Relaxed structures from a DFT study of these cases:
- the Σ3 (111)[1-10] symmetric tilt grain boundary in fcc Cu; pulled along its normal at 0 K with the lateral lattice held, 12-site bicrystal 2.5 Å across at its narrowest with boundaries 12 Å apart
- a perfect crystal of fcc Cu; pulled normal to (111) at 0 K with the lateral lattice held and no shear, in its smallest cell

They can include metastable forms, forms that only their symmetry keeps from distorting, and reference structures, such as a clean host or a free molecule. Many lattices were held, and may come from another functional. Learned potentials proposed many of the starting structures, and made any amorphous part.

A periodic cell (12 Cu atoms), relaxed in r2SCAN with the lattice held, which leaves a compressive stress of 0.4 GPa along z:
12
Lattice="2.5334 0 0 1.2667 2.194 0 0 0 24.8215" pbc="T T T"
Cu 2.53 2.192 -0.002
Cu 1.264 1.46 2.069
Cu 2.53 0.729 4.136
Cu 2.531 2.192 6.203
Cu 1.265 1.461 8.271
Cu 2.532 0.729 10.337
Cu 2.531 2.193 12.409
Cu 2.531 0.73 14.48
Cu 1.264 1.461 16.547
Cu 2.531 2.193 18.614
Cu 2.531 0.73 20.681
Cu 1.264 1.461 22.748

A periodic cell (12 Cu atoms), relaxed in r2SCAN with the lattice held, which leaves a tensile stress of 7.9 GPa along z:
12
Lattice="2.5334 0 0 1.2667 2.194 0 0 0 25.5661" pbc="T T T"
Cu 1.261 1.455 2.127
Cu 2.53 0.722 4.255
Cu 2.529 2.182 6.383
Cu 1.264 1.454 8.512
Cu 2.531 0.72 10.641
Cu 2.533 2.185 12.775
Cu 2.53 0.721 14.91
Cu 1.264 1.455 17.038
Cu 2.53 2.187 19.168
Cu 2.529 0.724 21.297
Cu 1.261 1.456 23.425
Cu 2.527 2.187 25.56

A periodic cell (12 Cu atoms), relaxed in r2SCAN with the lattice held, which leaves a tensile stress of 14.0 GPa along z:
12
Lattice="2.5334 0 0 1.2667 2.194 0 0 0 26.3107" pbc="T T T"
Cu 1.267 1.464 2.192
Cu 2.534 0.731 4.383
Cu 1.263 0.004 6.574
Cu 1.265 1.462 8.763
Cu 2.53 0.732 10.952
Cu 2.529 2.194 13.148
Cu 2.528 0.734 15.345
Cu 1.263 1.467 17.538
Cu 2.534 2.194 19.73
Cu 2.534 0.732 21.919
Cu 1.272 1.464 24.109
Cu 1.272 0.001 26.306

A periodic cell (12 Cu atoms), relaxed in r2SCAN with the lattice held, which leaves a tensile stress of 18.3 GPa along z:
12
Lattice="2.5334 0 0 1.2667 2.194 0 0 0 27.0554" pbc="T T T"
Cu 1.272 1.459 2.254
Cu 2.538 0.727 4.506
Cu 2.536 2.193 6.762
Cu 1.272 1.461 9.017
Cu 2.54 0.734 11.268
Cu 2.536 2.192 13.524
Cu 2.533 0.722 15.781
Cu 1.27 1.458 18.032
Cu 2.538 2.185 20.287
Cu 2.537 0.725 22.541
Cu 1.273 1.457 24.795
Cu 2.536 2.19 27.053

A periodic cell (12 Cu atoms), relaxed in r2SCAN with the lattice held, which leaves a tensile stress of 21.4 GPa along z:
12
Lattice="2.5334 0 0 1.2667 2.194 0 0 0 27.8" pbc="T T T"
Cu 1.276 1.468 2.317
Cu 2.543 0.736 4.631
Cu 1.273 0.003 6.946
Cu 1.271 1.463 9.267
Cu 2.536 0.73 11.578
Cu 2.535 2.189 13.899
Cu 2.532 0.725 16.217
Cu 1.269 1.464 18.531
Cu 2.537 2.192 20.847
Cu 2.538 0.734 23.165
Cu 1.278 1.471 25.478
Cu 1.275 0.007 27.796

A periodic cell (12 Cu atoms), relaxed in r2SCAN with the lattice held, which leaves a tensile stress of 23.6 GPa along z:
12
Lattice="2.5334 0 0 1.2667 2.194 0 0 0 28.5447" pbc="T T T"
Cu 1.291 1.475 2.384
Cu 2.557 0.74 4.753
Cu 1.281 0.002 7.129
Cu 1.27 1.454 9.509
Cu 2.525 0.711 11.876
Cu 2.517 2.17 14.255
Cu 2.512 0.712 16.64
Cu 1.245 1.454 19.011
Cu 1.249 0.001 21.391
Cu 2.527 0.741 23.781
Cu 1.274 1.475 26.153
Cu 1.285 0.013 28.538

A periodic cell (12 Cu atoms), relaxed in r2SCAN with the lattice held, which leaves a tensile stress of 25.2 GPa along z:
12
Lattice="2.5334 0 0 1.2667 2.194 0 0 0 29.2893" pbc="T T T"
Cu 1.279 1.469 2.446
Cu 2.557 0.742 4.886
Cu 1.291 0.006 7.306
Cu 1.288 1.455 9.758
Cu 2.547 0.719 12.187
Cu 2.534 2.168 14.626
Cu 2.523 0.701 17.073
Cu 1.235 1.44 19.504
Cu 2.499 2.18 21.944
Cu 2.505 0.728 24.409
Cu 1.248 1.472 26.826
Cu 1.267 0.008 29.272

A periodic cell (12 Cu atoms), relaxed in r2SCAN with the lattice held, which leaves a tensile stress of 25.4 GPa along z:
12
Lattice="2.5334 0 0 1.2667 2.194 0 0 0 29.4755" pbc="T T T"
Cu 1.274 0.025 0.017
Cu 1.275 1.484 2.473
Cu 2.553 0.723 4.892
Cu 1.288 0.001 7.356
Cu 1.287 1.438 9.804
Cu 2.542 0.7 12.245
Cu 2.527 2.154 14.724
Cu 2.516 0.705 17.191
Cu 1.245 1.439 19.63
Cu 2.506 2.192 22.089
Cu 2.51 0.736 24.539
Cu 1.257 1.476 26.978

A periodic cell (12 Cu atoms), relaxed in PBEsol with the lattice held, which leaves a compressive stress of 0.4 GPa along z:
12
Lattice="2.5238 0 0 1.2619 2.1857 0 0 0 24.7273" pbc="T T T"
Cu 1.256 1.449 2.053
Cu 2.518 0.721 4.111
Cu 2.519 2.178 6.171
Cu 1.256 1.449 8.23
Cu 2.519 0.72 10.288
Cu 2.519 2.177 12.352
Cu 2.519 0.719 14.416
Cu 1.256 1.448 16.475
Cu 2.518 2.176 18.534
Cu 2.518 0.719 20.594
Cu 1.256 1.448 22.653
Cu 2.519 2.177 24.716

A periodic cell (12 Cu atoms), relaxed in PBEsol with the lattice held, which leaves a tensile stress of 8.1 GPa along z:
12
Lattice="2.5238 0 0 1.2619 2.1857 0 0 0 25.4691" pbc="T T T"
Cu 1.244 1.45 2.119
Cu 2.505 0.722 4.239
Cu 2.505 2.18 6.361
Cu 1.243 1.451 8.481
Cu 2.504 0.722 10.602
Cu 2.504 2.18 12.727
Cu 2.505 0.721 14.854
Cu 1.243 1.449 16.974
Cu 2.505 2.177 19.095
Cu 2.504 0.721 21.216
Cu 1.243 1.45 23.335
Cu 2.507 2.177 25.463

A periodic cell (12 Cu atoms), relaxed in PBEsol with the lattice held, which leaves a tensile stress of 14.4 GPa along z:
12
Lattice="2.5238 0 0 1.2619 2.1857 0 0 0 26.211" pbc="T T T"
Cu 2.503 2.172 -0.003
Cu 1.239 1.446 2.185
Cu 2.502 0.716 4.367
Cu 2.503 2.173 6.55
Cu 1.246 1.447 8.733
Cu 2.504 0.722 10.915
Cu 2.508 2.179 13.103
Cu 2.508 0.718 15.291
Cu 1.242 1.448 17.472
Cu 2.502 2.175 19.655
Cu 2.501 0.717 21.839
Cu 1.242 1.444 24.02

A periodic cell (12 Cu atoms), relaxed in PBEsol with the lattice held, which leaves a tensile stress of 18.8 GPa along z:
12
Lattice="2.5238 0 0 1.2619 2.1857 0 0 0 26.9528" pbc="T T T"
Cu 1.233 1.444 2.244
Cu 2.497 0.715 4.488
Cu 2.497 2.172 6.733
Cu 1.236 1.443 8.98
Cu 2.499 0.717 11.222
Cu 2.505 2.173 13.472
Cu 2.504 0.715 15.721
Cu 1.24 1.444 17.963
Cu 2.5 2.172 20.21
Cu 2.499 0.713 22.455
Cu 1.238 1.444 24.699
Cu 2.496 2.172 26.948

A periodic cell (12 Cu atoms), relaxed in PBEsol with the lattice held, which leaves a tensile stress of 22.0 GPa along z:
12
Lattice="2.5238 0 0 1.2619 2.1857 0 0 0 27.6946" pbc="T T T"
Cu 2.495 2.172 -0.003
Cu 1.24 1.443 2.307
Cu 2.499 0.715 4.606
Cu 2.502 2.167 6.914
Cu 1.241 1.439 9.222
Cu 2.502 0.713 11.525
Cu 2.504 2.175 13.839
Cu 2.499 0.713 16.15
Cu 1.236 1.443 18.454
Cu 2.497 2.166 20.763
Cu 2.495 0.71 23.072
Cu 1.237 1.438 25.378

A periodic cell (12 Cu atoms), relaxed in PBEsol with the lattice held, which leaves a tensile stress of 24.4 GPa along z:
12
Lattice="2.5238 0 0 1.2619 2.1857 0 0 0 28.4364" pbc="T T T"
Cu 1.236 1.435 2.344
Cu 2.498 0.706 4.713
Cu 2.501 2.165 7.089
Cu 1.239 1.437 9.457
Cu 2.502 0.709 11.821
Cu 2.502 2.174 14.2
Cu 2.5 0.714 16.572
Cu 1.238 1.44 18.936
Cu 2.496 2.167 21.309
Cu 2.497 0.708 23.679
Cu 1.234 1.437 26.039
Cu 2.497 2.164 28.41

A periodic cell (12 Cu atoms), relaxed in PBEsol with the lattice held, which leaves a tensile stress of 26.1 GPa along z:
12
Lattice="2.5238 0 0 1.2619 2.1857 0 0 0 29.1782" pbc="T T T"
Cu 1.226 1.436 2.42
Cu 2.492 0.716 4.845
Cu 2.503 2.165 7.274
Cu 1.238 1.435 9.714
Cu 2.494 0.71 12.132
Cu 2.49 2.167 14.564
Cu 2.496 0.707 17.013
Cu 1.233 1.437 19.426
Cu 2.497 2.166 21.864
Cu 2.492 0.71 24.302
Cu 1.237 1.443 26.718
Cu 2.497 2.168 29.164

A periodic cell (12 Cu atoms), relaxed in PBEsol with the lattice held, which leaves a tensile stress of 26.6 GPa along z:
12
Lattice="2.5238 0 0 1.2619 2.1857 0 0 0 29.5492" pbc="T T T"
Cu 1.231 1.436 2.478
Cu 2.501 0.698 4.913
Cu 2.498 2.168 7.364
Cu 1.23 1.437 9.849
Cu 2.508 0.702 12.289
Cu 2.5 2.157 14.77
Cu 2.491 0.707 17.225
Cu 1.234 1.429 19.682
Cu 2.501 2.164 22.145
Cu 2.503 0.698 24.598
Cu 1.232 1.435 27.046
Cu 2.495 2.16 29.505

A periodic cell (12 Cu atoms), relaxed in RPBE with the lattice held, which leaves a compressive stress of 0.2 GPa along z:
12
Lattice="2.6022 0 0 1.3011 2.2536 0 0 0 25.4953" pbc="T T T"
Cu 1.287 0.004 0.004
Cu 1.288 1.506 2.131
Cu 2.59 0.754 4.254
Cu 1.289 0.003 6.377
Cu 1.29 1.506 8.5
Cu 2.591 0.755 10.622
Cu 1.291 0.005 12.751
Cu 2.592 0.756 14.879
Cu 1.291 1.508 17.001
Cu 1.29 0.005 19.125
Cu 2.591 0.756 21.248
Cu 1.289 1.507 23.371

A periodic cell (12 Cu atoms), relaxed in RPBE with the lattice held, which leaves a tensile stress of 6.1 GPa along z:
12
Lattice="2.6022 0 0 1.3011 2.2536 0 0 0 26.2601" pbc="T T T"
Cu 2.593 2.251 0.006
Cu 1.293 1.5 2.198
Cu 2.595 0.75 4.384
Cu 2.596 2.253 6.571
Cu 1.296 1.501 8.758
Cu 2.597 0.75 10.945
Cu 2.596 2.252 13.137
Cu 2.596 0.749 15.328
Cu 1.294 1.5 17.515
Cu 2.594 2.251 19.701
Cu 2.592 0.748 21.889
Cu 1.291 1.499 24.074

A periodic cell (12 Cu atoms), relaxed in RPBE with the lattice held, which leaves a tensile stress of 10.7 GPa along z:
12
Lattice="2.6022 0 0 1.3011 2.2536 0 0 0 27.025" pbc="T T T"
Cu 2.598 2.252 0.003
Cu 1.297 1.504 2.259
Cu 2.596 0.752 4.508
Cu 2.593 2.251 6.758
Cu 1.294 1.503 9.011
Cu 2.599 0.747 11.262
Cu 2.6 2.252 13.516
Cu 2.6 0.749 15.771
Cu 1.299 1.5 18.021
Cu 2.599 2.253 20.271
Cu 2.603 0.751 22.522
Cu 1.298 1.503 24.773

A periodic cell (12 Cu atoms), relaxed in RPBE with the lattice held, which leaves a tensile stress of 13.9 GPa along z:
12
Lattice="2.6022 0 0 1.3011 2.2536 0 0 0 27.7898" pbc="T T T"
Cu 2.589 2.246 0.005
Cu 1.288 1.499 2.322
Cu 2.588 0.748 4.634
Cu 2.588 2.248 6.952
Cu 1.289 1.493 9.271
Cu 2.588 0.746 11.584
Cu 1.292 0.004 13.902
Cu 2.593 0.748 16.22
Cu 1.29 1.501 18.534
Cu 2.592 2.252 20.849
Cu 2.59 0.748 23.163
Cu 1.288 1.498 25.475

A periodic cell (12 Cu atoms), relaxed in RPBE with the lattice held, which leaves a tensile stress of 16.3 GPa along z:
12
Lattice="2.6022 0 0 1.3011 2.2536 0 0 0 28.5547" pbc="T T T"
Cu 1.286 0.005 0.004
Cu 1.285 1.504 2.39
Cu 2.586 0.758 4.764
Cu 1.284 0.007 7.143
Cu 1.284 1.51 9.523
Cu 2.586 0.758 11.896
Cu 1.285 0.007 14.28
Cu 2.588 0.759 16.664
Cu 1.287 1.508 19.041
Cu 1.287 0.006 21.419
Cu 2.587 0.754 23.796
Cu 1.282 1.504 26.173

A periodic cell (12 Cu atoms), relaxed in RPBE with the lattice held, which leaves a tensile stress of 18.1 GPa along z:
12
Lattice="2.6022 0 0 1.3011 2.2536 0 0 0 29.3195" pbc="T T T"
Cu 1.27 0.004 0.01
Cu 1.275 1.507 2.462
Cu 2.577 0.752 4.897
Cu 1.273 0.007 7.343
Cu 1.281 1.501 9.782
Cu 2.577 0.753 12.217
Cu 1.277 0.005 14.665
Cu 2.574 0.753 17.108
Cu 1.275 1.503 19.549
Cu 1.275 0.004 21.99
Cu 2.573 0.754 24.438
Cu 1.28 1.503 26.879

A periodic cell (12 Cu atoms), relaxed in RPBE with the lattice held, which leaves a tensile stress of 19.3 GPa along z:
12
Lattice="2.6022 0 0 1.3011 2.2536 0 0 0 30.0844" pbc="T T T"
Cu 1.282 0.007 0.024
Cu 1.284 1.511 2.524
Cu 2.582 0.763 5.017
Cu 1.283 0.014 7.534
Cu 1.283 1.518 10.03
Cu 2.588 0.767 12.515
Cu 1.286 0.011 15.064
Cu 2.585 0.758 17.56
Cu 1.284 1.509 20.045
Cu 1.281 0.009 22.59
Cu 2.582 0.762 25.082
Cu 1.28 1.513 27.562

A periodic cell (12 Cu atoms), relaxed in RPBE with the lattice held, which leaves a tensile stress of 19.5 GPa along z:
12
Lattice="2.6022 0 0 1.3011 2.2536 0 0 0 30.2756" pbc="T T T"
Cu 1.289 0.018 0.013
Cu 1.287 1.52 2.559
Cu 2.598 0.77 5.046
Cu 1.291 0.023 7.549
Cu 1.293 1.523 10.1
Cu 2.591 0.772 12.577
Cu 1.288 0.023 15.154
Cu 2.588 0.781 17.686
Cu 1.288 1.515 20.165
Cu 1.289 0.017 22.741
Cu 2.588 0.77 25.249
Cu 1.286 1.522 27.734

A periodic cell (1 Cu atom), relaxed in r2SCAN with the lattice held, which leaves a tensile stress of 0.9 GPa along z:
1
Lattice="2.5334 0 0 -1.2667 2.194 0 -1.2667 -0.7313 2.0685" pbc="T T T"
Cu 0 0 0

A periodic cell (1 Cu atom), relaxed in r2SCAN with the lattice held, which leaves a tensile stress of 8.0 GPa along z:
1
Lattice="2.5334 0 0 -1.2667 2.194 0 -1.2667 -0.7313 2.1306" pbc="T T T"
Cu 0 0 0

A periodic cell (1 Cu atom), relaxed in r2SCAN with the lattice held, which leaves a tensile stress of 13.6 GPa along z:
1
Lattice="2.5334 0 0 -1.2667 2.194 0 -1.2667 -0.7313 2.1926" pbc="T T T"
Cu 0 0 0

A periodic cell (1 Cu atom), relaxed in r2SCAN with the lattice held, which leaves a tensile stress of 18.0 GPa along z:
1
Lattice="2.5334 0 0 -1.2667 2.194 0 -1.2667 -0.7313 2.2547" pbc="T T T"
Cu 0 0 0

A periodic cell (1 Cu atom), relaxed in r2SCAN with the lattice held, which leaves a tensile stress of 21.3 GPa along z:
1
Lattice="2.5334 0 0 -1.2667 2.194 0 -1.2667 -0.7313 2.3168" pbc="T T T"
Cu 0 0 0

A periodic cell (1 Cu atom), relaxed in r2SCAN with the lattice held, which leaves a tensile stress of 23.5 GPa along z:
1
Lattice="2.5334 0 0 -1.2667 2.194 0 -1.2667 -0.7313 2.3788" pbc="T T T"
Cu 0 0 0

A periodic cell (1 Cu atom), relaxed in r2SCAN with the lattice held, which leaves a tensile stress of 24.9 GPa along z:
1
Lattice="2.5334 0 0 -1.2667 2.194 0 -1.2667 -0.7313 2.4409" pbc="T T T"
Cu 0 0 0

A periodic cell (1 Cu atom), relaxed in r2SCAN with the lattice held, which leaves a tensile stress of 25.3 GPa along z:
1
Lattice="2.5334 0 0 -1.2667 2.194 0 -1.2667 -0.7313 2.565" pbc="T T T"
Cu 0 0 0

A periodic cell (1 Cu atom), relaxed in r2SCAN with the lattice held, which leaves a tensile stress of 24.4 GPa along z:
1
Lattice="2.5334 0 0 -1.2667 2.194 0 -1.2667 -0.7313 2.627" pbc="T T T"
Cu 0 0 0

A periodic cell (1 Cu atom), relaxed in r2SCAN with the lattice held, which leaves a tensile stress of 23.1 GPa along z:
1
Lattice="2.5334 0 0 -1.2667 2.194 0 -1.2667 -0.7313 2.6891" pbc="T T T"
Cu 0 0 0

A periodic cell (1 Cu atom), relaxed in r2SCAN with the lattice held, which leaves a tensile stress of 25.5 GPa along z:
1
Lattice="2.5334 0 0 -1.2667 2.194 0 -1.2667 -0.7313 2.5184" pbc="T T T"
Cu 0 0 0

A periodic cell (1 Cu atom), relaxed in PBEsol with the lattice held, which leaves a tensile stress of 0.9 GPa along z:
1
Lattice="2.5238 0 0 -1.2619 2.1857 0 -1.2619 -0.7286 2.0607" pbc="T T T"
Cu 0 0 0

A periodic cell (1 Cu atom), relaxed in PBEsol with the lattice held, which leaves a tensile stress of 8.2 GPa along z:
1
Lattice="2.5238 0 0 -1.2619 2.1857 0 -1.2619 -0.7286 2.1225" pbc="T T T"
Cu 0 0 0

A periodic cell (1 Cu atom), relaxed in PBEsol with the lattice held, which leaves a tensile stress of 14.0 GPa along z:
1
Lattice="2.5238 0 0 -1.2619 2.1857 0 -1.2619 -0.7286 2.1843" pbc="T T T"
Cu 0 0 0

A periodic cell (1 Cu atom), relaxed in PBEsol with the lattice held, which leaves a tensile stress of 18.5 GPa along z:
1
Lattice="2.5238 0 0 -1.2619 2.1857 0 -1.2619 -0.7286 2.2462" pbc="T T T"
Cu 0 0 0

A periodic cell (1 Cu atom), relaxed in PBEsol with the lattice held, which leaves a tensile stress of 21.9 GPa along z:
1
Lattice="2.5238 0 0 -1.2619 2.1857 0 -1.2619 -0.7286 2.308" pbc="T T T"
Cu 0 0 0

A periodic cell (1 Cu atom), relaxed in PBEsol with the lattice held, which leaves a tensile stress of 24.3 GPa along z:
1
Lattice="2.5238 0 0 -1.2619 2.1857 0 -1.2619 -0.7286 2.3698" pbc="T T T"
Cu 0 0 0

A periodic cell (1 Cu atom), relaxed in PBEsol with the lattice held, which leaves a tensile stress of 25.8 GPa along z:
1
Lattice="2.5238 0 0 -1.2619 2.1857 0 -1.2619 -0.7286 2.4316" pbc="T T T"
Cu 0 0 0

A periodic cell (1 Cu atom), relaxed in PBEsol with the lattice held, which leaves a tensile stress of 26.5 GPa along z:
1
Lattice="2.5238 0 0 -1.2619 2.1857 0 -1.2619 -0.7286 2.4934" pbc="T T T"
Cu 0 0 0

A periodic cell (1 Cu atom), relaxed in PBEsol with the lattice held, which leaves a tensile stress of 26.6 GPa along z:
1
Lattice="2.5238 0 0 -1.2619 2.1857 0 -1.2619 -0.7286 2.5553" pbc="T T T"
Cu 0 0 0

A periodic cell (1 Cu atom), relaxed in PBEsol with the lattice held, which leaves a tensile stress of 25.9 GPa along z:
1
Lattice="2.5238 0 0 -1.2619 2.1857 0 -1.2619 -0.7286 2.6171" pbc="T T T"
Cu 0 0 0

A periodic cell (1 Cu atom), relaxed in PBEsol with the lattice held, which leaves a tensile stress of 24.9 GPa along z:
1
Lattice="2.5238 0 0 -1.2619 2.1857 0 -1.2619 -0.7286 2.6789" pbc="T T T"
Cu 0 0 0

A periodic cell (1 Cu atom), relaxed in PBEsol with the lattice held, which leaves a tensile stress of 23.4 GPa along z:
1
Lattice="2.5238 0 0 -1.2619 2.1857 0 -1.2619 -0.7286 2.7407" pbc="T T T"
Cu 0 0 0

A periodic cell (1 Cu atom), relaxed in PBEsol with the lattice held, which leaves a tensile stress of 26.3 GPa along z:
1
Lattice="2.5238 0 0 -1.2619 2.1857 0 -1.2619 -0.7286 2.5862" pbc="T T T"
Cu 0 0 0

A periodic cell (1 Cu atom), relaxed in PBEsol with the lattice held, which leaves a tensile stress of 26.5 GPa along z:
1
Lattice="2.5238 0 0 -1.2619 2.1857 0 -1.2619 -0.7286 2.5707" pbc="T T T"
Cu 0 0 0

A periodic cell (1 Cu atom), relaxed in RPBE with the lattice held, which leaves a tensile stress of 0.8 GPa along z:
1
Lattice="2.6022 0 0 -1.3011 2.2536 0 -1.3011 -0.7512 2.1247" pbc="T T T"
Cu 0 0 0

A periodic cell (1 Cu atom), relaxed in RPBE with the lattice held, which leaves a tensile stress of 6.1 GPa along z:
1
Lattice="2.6022 0 0 -1.3011 2.2536 0 -1.3011 -0.7512 2.1884" pbc="T T T"
Cu 0 0 0

A periodic cell (1 Cu atom), relaxed in RPBE with the lattice held, which leaves a tensile stress of 10.4 GPa along z:
1
Lattice="2.6022 0 0 -1.3011 2.2536 0 -1.3011 -0.7512 2.2522" pbc="T T T"
Cu 0 0 0

A periodic cell (1 Cu atom), relaxed in RPBE with the lattice held, which leaves a tensile stress of 13.8 GPa along z:
1
Lattice="2.6022 0 0 -1.3011 2.2536 0 -1.3011 -0.7512 2.3159" pbc="T T T"
Cu 0 0 0

A periodic cell (1 Cu atom), relaxed in RPBE with the lattice held, which leaves a tensile stress of 16.3 GPa along z:
1
Lattice="2.6022 0 0 -1.3011 2.2536 0 -1.3011 -0.7512 2.3796" pbc="T T T"
Cu 0 0 0

A periodic cell (1 Cu atom), relaxed in RPBE with the lattice held, which leaves a tensile stress of 18.0 GPa along z:
1
Lattice="2.6022 0 0 -1.3011 2.2536 0 -1.3011 -0.7512 2.4434" pbc="T T T"
Cu 0 0 0

A periodic cell (1 Cu atom), relaxed in RPBE with the lattice held, which leaves a tensile stress of 19.1 GPa along z:
1
Lattice="2.6022 0 0 -1.3011 2.2536 0 -1.3011 -0.7512 2.5071" pbc="T T T"
Cu 0 0 0

A periodic cell (1 Cu atom), relaxed in RPBE with the lattice held, which leaves a tensile stress of 19.3 GPa along z:
1
Lattice="2.6022 0 0 -1.3011 2.2536 0 -1.3011 -0.7512 2.6346" pbc="T T T"
Cu 0 0 0

A periodic cell (1 Cu atom), relaxed in RPBE with the lattice held, which leaves a tensile stress of 18.7 GPa along z:
1
Lattice="2.6022 0 0 -1.3011 2.2536 0 -1.3011 -0.7512 2.6984" pbc="T T T"
Cu 0 0 0

A periodic cell (1 Cu atom), relaxed in RPBE with the lattice held, which leaves a tensile stress of 17.6 GPa along z:
1
Lattice="2.6022 0 0 -1.3011 2.2536 0 -1.3011 -0.7512 2.7621" pbc="T T T"
Cu 0 0 0

A periodic cell (1 Cu atom), relaxed in RPBE with the lattice held, which leaves a tensile stress of 19.5 GPa along z:
1
Lattice="2.6022 0 0 -1.3011 2.2536 0 -1.3011 -0.7512 2.5868" pbc="T T T"
Cu 0 0 0
